Relaxed crystal structures

TiVCN (P4/mmm), relaxed in r2SCAN:
{"group": "P4/mmm", "cell": {"a": 2.957, "c": 4.259}, "sites": [["Ti", "1a", 0, 0, 0], ["N", "1c", 0.5, 0.5, 0], ["V", "1d", 0.5, 0.5, 0.5], ["C", "1b", 0, 0, 0.5]]}

VCrBC (Cmcm), relaxed in r2SCAN:
{"group": "Cmcm", "cell": {"a": 2.928, "b": 16.125, "c": 2.923}, "sites": [["Cr", "4c", 0, 0.0692, 0.25], ["V", "4c", 0, 0.3124, 0.25], ["B", "4c", 0, 0.4684, 0.25], ["C", "4c", 0, 0.1874, 0.25]]}

VCr2B2C (Cmmm), relaxed in r2SCAN:
{"group": "Cmmm", "cell": {"a": 2.921, "b": 12.038, "c": 2.928}, "sites": [["C", "2a", 0, 0, 0], ["V", "2c", 0.5, 0, 0.5], ["Cr", "4i", 0, 0.1578, 0], ["B", "4j", 0, 0.2934, 0.5]]}

VCr2B2C (Cmmm), no spin, relaxed in r2SCAN:
{"group": "Cmmm", "cell": {"a": 2.917, "b": 12.035, "c": 2.923}, "sites": [["C", "2a", 0, 0, 0], ["V", "2c", 0.5, 0, 0.5], ["Cr", "4i", 0, 0.1577, 0], ["B", "4j", 0, 0.2934, 0.5]]}

V2CrBC2 (Cmcm), relaxed in r2SCAN:
{"group": "Cmcm", "cell": {"a": 2.931, "b": 24.369, "c": 2.928}, "sites": [["Cr", "4c", 0, 0.046, 0.25], ["C", "4c", 0, 0.1235, 0.25], ["V", "4c", 0, 0.2063, 0.25], ["C", "4c", 0, 0.2928, 0.25], ["V", "4c", 0, 0.3759, 0.25], ["B", "4c", 0, 0.4791, 0.25]]}

V2CrBC2 (Cmcm), relaxed in r2SCAN:
{"group": "Cmcm", "cell": {"a": 2.986, "b": 24.739, "c": 2.925}, "sites": [["V", "4c", 0, 0.0483, 0.25], ["C", "4c", 0, 0.1255, 0.25], ["V", "4c", 0, 0.2064, 0.25], ["C", "4c", 0, 0.2924, 0.25], ["Cr", "4c", 0, 0.3726, 0.25], ["B", "4c", 0, 0.4803, 0.25]]}

V3Cr2B2C3 (Cmmm), relaxed in r2SCAN:
{"group": "Cmmm", "cell": {"a": 2.921, "b": 20.261, "c": 2.927}, "sites": [["V", "2a", 0, 0, 0], ["C", "2c", 0.5, 0, 0.5], ["C", "4i", 0, 0.101, 0], ["V", "4j", 0, 0.3984, 0.5], ["Cr", "4i", 0, 0.1948, 0], ["B", "4j", 0, 0.2753, 0.5]]}
